Relaxed crystal structures

HgPd2Te3 (P-3m1), relaxed in r2SCAN+rVV10:
{"group": "P-3m1", "cell": {"a": 7.913, "c": 5.415}, "sites": [["Hg", "2d", "1/3", "2/3", 0.3173], ["Pd", "1a", 0, 0, 0], ["Pd", "3e", 0.5, 0, 0], ["Te", "6i", 0.1715, 0.8285, 0.7495]]}

HgPt2Te3 (P-3m1), relaxed in r2SCAN+rVV10:
{"group": "P-3m1", "cell": {"a": 7.906, "c": 5.463}, "sites": [["Hg", "2d", "1/3", "2/3", 0.3152], ["Pt", "1a", 0, 0, 0], ["Pt", "3e", 0.5, 0, 0], ["Te", "6i", 0.1717, 0.8283, 0.7519]]}

HgPd2Te3 (P-3m1), relaxed in PBEsol:
{"group": "P-3m1", "cell": {"a": 7.881, "c": 5.32}, "sites": [["Hg", "2d", "1/3", "2/3", 0.3165], ["Pd", "1a", 0, 0, 0], ["Pd", "3e", 0.5, 0, 0], ["Te", "6i", 0.1713, 0.8287, 0.7463]]}

LaHg2Te (Cmcm), relaxed in r2SCAN+rVV10:
{"group": "Cmcm", "cell": {"a": 4.504, "b": 22.597, "c": 4.474}, "sites": [["La", "4c", 0, 0.1618, 0.25], ["Hg", "4c", 0, 0.5516, 0.25], ["Hg", "4c", 0, 0.9494, 0.25], ["Te", "4c", 0, 0.3082, 0.25]]}

YHg2Te (Cmcm), relaxed in r2SCAN+rVV10:
{"group": "Cmcm", "cell": {"a": 4.302, "b": 22.537, "c": 4.277}, "sites": [["Y", "4c", 0, 0.1618, 0.25], ["Hg", "4c", 0, 0.5561, 0.25], ["Hg", "4c", 0, 0.9459, 0.25], ["Te", "4c", 0, 0.304, 0.25]]}

K5Hg2Te5 (C2/m), relaxed in r2SCAN+rVV10:
{"group": "C2/m", "cell": {"a": 16.495, "b": 4.396, "c": 12.68, "beta": 104.75}, "sites": [["K", "2a", 0, 0, 0], ["K", "4i", 0.1608, 0, 0.5843], ["K", "4i", 0.2739, 0, 0.8703], ["Hg", "4i", 0.458, 0, 0.7094], ["Te", "2d", 0, 0.5, 0.5], ["Te", "4i", 0.1547, 0, 0.2982], ["Te", "4i", 0.3901, 0, 0.1336]]}
